Relaxed structures: P-3m1 SrMg2Sb2(0001) on P4mm PbTiO3(100)

5 cells of SrMg2Sb2(0001) on 6 of PbTiO3(100), with [1-100] along [001]; the film is strained by +1.2% and −0.8% in the plane and −0.1% along its normal. The learned potential PET-MAD placed the film on the substrate, for up to three pairs of terminations. DFT then relaxed up to 6 Å on each side of the interface, with the rest of the substrate held and the rest of the film rigid, and the same atoms of each slab alone.

The interface (30 Mg, 90 O, 30 Pb, 30 Sb, 15 Sr and 30 Ti atoms), relaxed in r2SCAN+rVV10:
225
Lattice="0 8.2659 0 -11.686 -4.1329 0 0 0 53.76" pbc="T T F"
O -9.741 -1.552 6.598
O -5.845 -1.552 6.598
Pb -11.676 -0.173 6.609
Pb -7.781 -0.173 6.609
Pb -3.886 -0.173 6.609
O -9.741 2.581 6.598
O -5.845 2.581 6.598
O -1.95 2.581 6.598
Pb -11.676 3.959 6.609
Pb -7.781 3.959 6.609
Pb -3.886 3.959 6.609
O -1.95 6.714 6.598
Ti -9.734 -1.919 8.445
Ti -5.839 -1.919 8.445
Ti -9.734 2.214 8.445
Ti -5.839 2.214 8.445
Ti -1.944 2.214 8.445
Ti -1.944 6.347 8.445
O -7.793 -1.554 8.477
O -9.745 0.439 8.458
O -5.849 0.439 8.458
O -1.954 0.439 8.458
O -7.793 2.579 8.477
O -3.898 2.579 8.477
O -0.002 2.578 8.477
O -9.745 4.572 8.458
O -5.849 4.572 8.458
O -1.954 4.572 8.458
O -3.898 6.712 8.477
O -0.002 6.712 8.477
O -9.742 -1.575 10.449
O -5.847 -1.575 10.449
O -9.742 2.558 10.449
O -5.847 2.558 10.449
O -1.951 2.558 10.449
O -1.951 6.691 10.449
Pb -11.678 -0.014 10.473
Pb -7.783 -0.015 10.473
Pb -3.887 -0.015 10.473
Pb -11.678 4.118 10.473
Pb -7.783 4.118 10.473
Pb -3.887 4.118 10.473
Ti -9.738 -1.902 12.383
Ti -5.843 -1.902 12.383
O -7.791 -1.59 12.383
O -9.738 0.443 12.383
O -5.843 0.443 12.383
O -1.948 0.443 12.383
Ti -9.738 2.231 12.383
Ti -5.843 2.231 12.383
Ti -1.948 2.231 12.383
O -7.791 2.542 12.383
O -3.895 2.542 12.383
O 0 2.542 12.383
O -9.738 4.576 12.383
O -5.843 4.576 12.383
O -1.948 4.576 12.383
Ti -1.948 6.364 12.383
O -3.895 6.676 12.383
O 0 6.676 12.383
O -9.738 -1.59 14.331
O -5.843 -1.59 14.331
Pb -7.791 0.016 14.331
Pb -3.895 0.016 14.331
Pb 0 0.016 14.331
O -9.738 2.542 14.331
O -5.843 2.542 14.331
O -1.948 2.542 14.331
Pb -7.791 4.149 14.331
Pb -3.895 4.149 14.331
Pb 0 4.149 14.331
O -1.948 6.676 14.331
Ti -9.738 -1.902 16.279
Ti -5.843 -1.902 16.279
O -7.791 -1.59 16.279
O -9.738 0.443 16.279
O -5.843 0.443 16.279
O -1.948 0.443 16.279
Ti -9.738 2.231 16.279
Ti -5.843 2.231 16.279
Ti -1.948 2.231 16.279
O -7.791 2.542 16.279
O -3.895 2.542 16.279
O 0 2.542 16.279
O -9.738 4.576 16.279
O -5.843 4.576 16.279
O -1.948 4.576 16.279
Ti -1.948 6.364 16.279
O -3.895 6.676 16.279
O 0 6.676 16.279
O -9.738 -1.59 18.226
O -5.843 -1.59 18.226
Pb -7.791 0.016 18.226
Pb -3.895 0.016 18.226
Pb 0 0.016 18.226
O -9.738 2.542 18.226
O -5.843 2.542 18.226
O -1.948 2.542 18.226
Pb -7.791 4.149 18.226
Pb -3.895 4.149 18.226
Pb 0 4.149 18.226
O -1.948 6.676 18.226
Ti -5.848 -1.917 20.141
Ti -1.948 6.347 20.143
O -3.893 6.705 20.145
Ti -9.736 -1.904 20.167
O -7.793 -1.582 20.169
O -9.735 0.457 20.177
O -5.852 0.473 20.156
O -1.933 0.475 20.159
Ti -9.746 2.23 20.169
Ti -5.866 2.244 20.177
Ti -1.926 2.248 20.178
O -3.893 2.533 20.199
O -11.682 2.553 20.169
O -7.788 2.554 20.165
O 0 2.557 20.163
O -9.741 4.59 20.171
O -5.829 4.574 20.178
O -1.96 4.573 20.179
O -5.824 -1.527 22.042
Pb -3.905 0.105 22.013
O -1.952 6.741 22.047
O -9.756 -1.575 22.123
Pb -0.011 0.008 22.142
O -9.713 2.566 22.122
Pb -3.904 4.081 22.138
Pb -11.671 -0.025 22.196
Pb -7.819 0.006 22.152
O -5.873 2.509 22.204
O -1.892 2.511 22.206
Pb -7.817 4.112 22.181
O -3.9 6.77 23.741
O -7.695 -1.748 23.834
Ti -5.782 -1.871 23.902
Ti -2.069 6.4 23.914
O -0.095 6.534 23.864
Ti -9.881 2.229 24.05
Ti -9.652 -1.933 24.052
O -11.567 -1.463 24.219
O -9.776 0.463 24.16
Ti -5.913 2.204 24.168
Ti -1.946 2.205 24.169
O -3.883 2.486 24.196
O -7.86 2.677 24.205
O -9.694 4.564 24.164
O -5.572 4.643 24.183
O -2.222 4.642 24.178
O -5.982 0.408 24.285
O -1.813 0.413 24.275
Mg -3.895 4.149 25.492
Mg -11.1 -0.092 25.766
Mg -8.317 4.025 25.756
Mg -1.388 0.024 26.231
Mg -6.275 0.021 26.264
Sb -8.667 -1.509 26.868
Sb -10.716 2.628 26.9
Sb -3.831 6.769 26.866
Sb -6.063 2.702 27.016
Sb -1.659 2.706 27.003
Sr -10.846 -2.875 28.936
Sr -8.533 1.252 28.94
Sr -6.182 5.397 28.896
Sr -1.505 5.395 28.903
Sr -3.843 1.241 28.984
Sb -10.856 -0.134 30.939
Sb -6.182 -0.134 30.939
Sb -1.507 -0.134 30.939
Sb -8.519 3.999 30.939
Sb -3.844 3.999 30.939
Mg -8.519 -1.525 31.835
Mg -10.856 2.608 31.835
Mg -6.182 2.608 31.835
Mg -1.507 2.608 31.835
Mg -3.844 6.741 31.835
Mg -10.856 -0.124 33.84
Mg -6.182 -0.124 33.84
Mg -1.507 -0.124 33.84
Mg -8.519 4.009 33.84
Mg -3.845 4.009 33.84
Sb -8.519 -1.515 34.734
Sb -10.856 2.618 34.734
Sb -6.182 2.618 34.734
Sb -1.507 2.618 34.734
Sb -3.845 6.751 34.734
Sr -10.856 -2.891 36.747
Sr -8.519 1.242 36.747
Sr -3.845 1.242 36.747
Sr -6.182 5.375 36.747
Sr -1.507 5.375 36.747
Sb -10.856 -0.134 38.76
Sb -6.182 -0.134 38.76
Sb -1.507 -0.134 38.76
Sb -8.519 3.999 38.76
Sb -3.844 3.999 38.76
Mg -8.519 -1.525 39.655
Mg -10.856 2.608 39.655
Mg -6.182 2.608 39.655
Mg -1.507 2.608 39.655
Mg -3.844 6.741 39.655
Mg -10.856 -0.124 41.66
Mg -6.182 -0.124 41.66
Mg -1.507 -0.124 41.66
Mg -8.519 4.009 41.66
Mg -3.845 4.009 41.66
Sb -8.519 -1.515 42.555
Sb -10.856 2.618 42.555
Sb -6.182 2.618 42.555
Sb -1.507 2.618 42.555
Sb -3.845 6.751 42.555
Sr -10.854 -2.897 44.542
Sr -8.517 1.236 44.542
Sr -3.843 1.236 44.542
Sr -6.18 5.369 44.542
Sr -1.505 5.369 44.542
Sb -10.858 -0.137 46.647
Sb -6.183 -0.137 46.647
Sb -1.509 -0.137 46.647
Sb -8.521 3.996 46.647
Sb -3.846 3.996 46.647
Mg -8.523 -1.53 47.197
Mg -10.86 2.603 47.197
Mg -6.185 2.603 47.197
Mg -1.511 2.603 47.197
Mg -3.848 6.736 47.197

The strained slab of P-3m1 SrMg2Sb2(0001) alone (30 Mg, 30 Sb and 15 Sr atoms), relaxed in r2SCAN+rVV10:
75
Lattice="0 8.2659 0 -11.686 -4.1329 0 0 0 34.56" pbc="T T F"
Mg -10.848 -0.078 6.832
Mg -6.174 -0.076 6.832
Mg -1.499 -0.076 6.831
Mg -8.511 4.057 6.832
Mg -3.837 4.056 6.832
Sb -8.51 -1.472 7.379
Sb -10.846 2.66 7.379
Sb -6.172 2.661 7.379
Sb -1.498 2.66 7.379
Sb -3.835 6.793 7.378
Sr -10.845 -2.846 9.483
Sr -8.508 1.287 9.483
Sr -3.834 1.287 9.483
Sr -6.171 5.419 9.482
Sr -1.497 5.419 9.482
Sb -10.845 -0.096 11.471
Sb -6.17 -0.096 11.471
Sb -1.496 -0.095 11.471
Sb -8.508 4.037 11.471
Sb -3.833 4.038 11.471
Mg -8.508 -1.487 12.366
Mg -10.845 2.646 12.366
Mg -6.17 2.646 12.366
Mg -1.496 2.646 12.366
Mg -3.833 6.779 12.366
Mg -10.845 -0.085 14.371
Mg -6.17 -0.085 14.371
Mg -1.496 -0.085 14.371
Mg -8.508 4.048 14.371
Mg -3.833 4.048 14.371
Sb -8.508 -1.477 15.266
Sb -10.845 2.656 15.266
Sb -6.17 2.656 15.266
Sb -1.496 2.656 15.266
Sb -3.833 6.789 15.266
Sr -10.845 -2.853 17.279
Sr -8.508 1.28 17.279
Sr -3.833 1.28 17.279
Sr -6.17 5.413 17.279
Sr -1.496 5.413 17.279
Sb -10.845 -0.096 19.292
Sb -6.17 -0.096 19.292
Sb -1.496 -0.095 19.292
Sb -8.508 4.037 19.292
Sb -3.833 4.038 19.292
Mg -8.508 -1.487 20.187
Mg -10.845 2.646 20.187
Mg -6.17 2.646 20.187
Mg -1.496 2.646 20.187
Mg -3.833 6.779 20.187
Mg -10.845 -0.085 22.192
Mg -6.17 -0.085 22.192
Mg -1.496 -0.085 22.192
Mg -8.508 4.048 22.192
Mg -3.833 4.048 22.192
Sb -8.508 -1.477 23.086
Sb -10.845 2.656 23.086
Sb -6.17 2.656 23.086
Sb -1.496 2.656 23.086
Sb -3.833 6.789 23.086
Sr -10.843 -2.859 25.074
Sr -8.506 1.274 25.074
Sr -3.831 1.274 25.074
Sr -6.168 5.407 25.074
Sr -1.494 5.407 25.074
Sb -10.847 -0.099 27.178
Sb -6.172 -0.099 27.178
Sb -1.498 -0.099 27.178
Sb -8.509 4.034 27.178
Sb -3.835 4.034 27.178
Mg -8.511 -1.492 27.729
Mg -10.848 2.641 27.729
Mg -6.174 2.641 27.729
Mg -1.5 2.641 27.729
Mg -3.837 6.774 27.729

The interface (30 Mg, 90 O, 30 Pb, 30 Sb, 15 Sr and 30 Ti atoms), relaxed in r2SCAN+rVV10:
225
Lattice="0 8.2659 0 -11.686 -4.1329 0 0 0 56" pbc="T T F"
O -11.683 -1.623 7.54
O -7.788 -1.623 7.54
O -11.683 2.51 7.54
O -7.788 2.51 7.54
O -3.892 2.51 7.54
O -3.892 6.643 7.54
Ti -9.741 -1.897 7.729
Ti -5.845 -1.897 7.729
O -9.738 0.468 7.65
O -5.842 0.468 7.65
O -1.947 0.468 7.65
Ti -9.741 2.236 7.729
Ti -5.845 2.236 7.729
Ti -1.95 2.236 7.729
O -9.738 4.601 7.65
O -5.842 4.601 7.65
O -1.947 4.601 7.65
Ti -1.95 6.369 7.729
Pb -7.791 0.076 9.393
Pb -3.896 0.076 9.393
Pb 0 0.076 9.393
Pb -7.791 4.209 9.393
Pb -3.896 4.209 9.393
Pb 0 4.209 9.393
O -9.738 -1.621 9.538
O -5.843 -1.621 9.538
O -9.738 2.512 9.538
O -5.843 2.512 9.538
O -1.948 2.512 9.538
O -1.948 6.645 9.538
Ti -9.745 -1.906 11.524
Ti -5.849 -1.906 11.524
O -7.79 -1.584 11.501
O -9.74 0.461 11.504
O -5.844 0.461 11.504
O -1.949 0.462 11.504
Ti -9.745 2.227 11.524
Ti -5.849 2.227 11.524
Ti -1.954 2.227 11.524
O -7.79 2.549 11.501
O -3.894 2.549 11.501
O 0.001 2.549 11.501
O -9.74 4.594 11.504
O -5.844 4.594 11.504
O -1.949 4.594 11.504
Ti -1.954 6.36 11.524
O -3.894 6.682 11.501
O 0.001 6.682 11.501
O -9.738 -1.59 13.437
O -5.843 -1.59 13.437
Pb -7.791 0.016 13.437
Pb -3.895 0.016 13.437
Pb 0 0.016 13.437
O -9.738 2.542 13.437
O -5.843 2.542 13.437
O -1.948 2.542 13.437
Pb -7.791 4.149 13.437
Pb -3.895 4.149 13.437
Pb 0 4.149 13.437
O -1.948 6.676 13.437
Ti -9.738 -1.902 15.385
Ti -5.843 -1.902 15.385
O -7.791 -1.59 15.385
O -9.738 0.443 15.385
O -5.843 0.443 15.385
O -1.948 0.443 15.385
Ti -9.738 2.231 15.385
Ti -5.843 2.231 15.385
Ti -1.948 2.231 15.385
O -7.791 2.542 15.385
O -3.895 2.542 15.385
O 0 2.542 15.385
O -9.738 4.576 15.385
O -5.843 4.576 15.385
O -1.948 4.576 15.385
Ti -1.948 6.364 15.385
O -3.895 6.676 15.385
O 0 6.676 15.385
O -9.738 -1.59 17.333
O -5.843 -1.59 17.333
Pb -7.791 0.016 17.333
Pb -3.895 0.016 17.333
Pb 0 0.016 17.333
O -9.738 2.542 17.333
O -5.843 2.542 17.333
O -1.948 2.542 17.333
Pb -7.791 4.149 17.333
Pb -3.895 4.149 17.333
Pb 0 4.149 17.333
O -1.948 6.676 17.333
Ti -9.738 -1.902 19.28
Ti -5.843 -1.902 19.28
O -7.791 -1.59 19.28
O -9.738 0.443 19.28
O -5.843 0.443 19.28
O -1.948 0.443 19.28
Ti -9.738 2.231 19.28
Ti -5.843 2.231 19.28
Ti -1.948 2.231 19.28
O -7.791 2.542 19.28
O -3.895 2.542 19.28
O 0 2.542 19.28
O -9.738 4.576 19.28
O -5.843 4.576 19.28
O -1.948 4.576 19.28
Ti -1.948 6.364 19.28
O -3.895 6.676 19.28
O 0 6.676 19.28
O -9.732 -1.611 21.242
O -5.859 -1.57 21.217
Pb -7.79 0.01 21.187
Pb -3.862 0.01 21.2
Pb -0.007 0.001 21.24
O -5.835 2.541 21.217
O -1.946 2.501 21.241
O -9.748 2.596 21.192
Pb -7.793 4.15 21.177
Pb -3.871 4.125 21.191
Pb -0.008 4.135 21.201
O -1.955 6.706 21.209
O -9.709 0.435 23.13
O -7.791 2.568 23.086
O -1.983 4.544 23.08
O -0.016 6.584 23.116
O -3.89 6.71 23.116
Ti -9.729 -1.883 23.198
Ti -5.802 -1.861 23.182
O -11.677 -1.587 23.192
O -7.778 -1.594 23.21
O -5.882 0.444 23.183
Ti -9.777 2.243 23.17
Ti -5.858 2.232 23.167
Ti -1.9 2.226 23.24
O -3.92 2.498 23.187
O -9.716 4.606 23.222
O -5.822 4.601 23.161
Ti -1.891 6.329 23.195
O -1.97 0.437 23.283
Pb -7.716 0.154 24.924
Pb -7.866 4.218 24.889
Pb -3.954 4.207 24.856
Pb -3.647 0.041 25
Pb -11.55 0.083 24.98
O -9.666 2.503 25.019
O -5.742 -1.584 25.123
O -6.008 2.553 25.134
O -2.005 2.64 25.145
O -2.131 6.4 25.115
O -9.707 -1.469 25.197
Pb -11.185 3.96 26.009
Mg -5.48 -1.752 27.036
Mg -1.997 5.886 26.98
Mg -6.358 2.505 27.078
Mg -2.087 2.498 27.111
Mg -9.443 -1.441 27.186
Sb -9.063 4.151 28.121
Sb -0.04 4.142 28.219
Sb -4.378 4.183 28.198
Sb -7.114 0.043 28.279
Sb -2.391 -0.015 28.272
Sr -11.62 -2.781 30.187
Sr -9.374 1.459 30.174
Sr -4.645 1.383 30.258
Sr -6.954 5.55 30.279
Sr -2.273 5.554 30.396
Sb -9.308 -1.339 32.267
Sb -4.633 -1.339 32.267
Sb -11.645 2.794 32.267
Sb -6.971 2.793 32.267
Sb -2.296 2.793 32.267
Mg -11.645 0.052 33.162
Mg -6.971 0.052 33.162
Mg -2.296 0.052 33.162
Mg -9.308 4.185 33.162
Mg -4.634 4.185 33.162
Mg -9.308 -1.349 35.167
Mg -4.634 -1.349 35.167
Mg -11.645 2.783 35.167
Mg -6.971 2.784 35.167
Mg -2.296 2.784 35.167
Sb -11.645 0.042 36.062
Sb -6.971 0.042 36.062
Sb -2.296 0.042 36.062
Sb -9.308 4.175 36.062
Sb -4.634 4.175 36.062
Sr -11.645 -2.715 38.074
Sr -9.308 1.418 38.074
Sr -4.634 1.418 38.074
Sr -6.971 5.551 38.074
Sr -2.296 5.551 38.074
Sb -9.308 -1.339 40.087
Sb -4.633 -1.339 40.087
Sb -11.645 2.794 40.087
Sb -6.971 2.793 40.087
Sb -2.296 2.793 40.087
Mg -11.645 0.052 40.982
Mg -6.971 0.052 40.982
Mg -2.296 0.052 40.982
Mg -9.308 4.185 40.982
Mg -4.634 4.185 40.982
Mg -9.308 -1.349 42.987
Mg -4.634 -1.349 42.987
Mg -11.645 2.783 42.987
Mg -6.971 2.784 42.987
Mg -2.296 2.784 42.987
Sb -11.645 0.042 43.882
Sb -6.971 0.042 43.882
Sb -2.296 0.042 43.882
Sb -9.308 4.175 43.882
Sb -4.634 4.175 43.882
Sr -11.643 -2.709 45.869
Sr -9.306 1.424 45.869
Sr -4.632 1.424 45.869
Sr -6.969 5.557 45.869
Sr -2.294 5.557 45.869
Sb -9.31 -1.336 47.974
Sb -4.635 -1.336 47.974
Sb -11.647 2.797 47.974
Sb -6.972 2.797 47.974
Sb -2.298 2.797 47.974
Mg -11.649 0.057 48.524
Mg -6.974 0.057 48.524
Mg -2.3 0.057 48.524
Mg -9.312 4.19 48.524
Mg -4.637 4.19 48.524
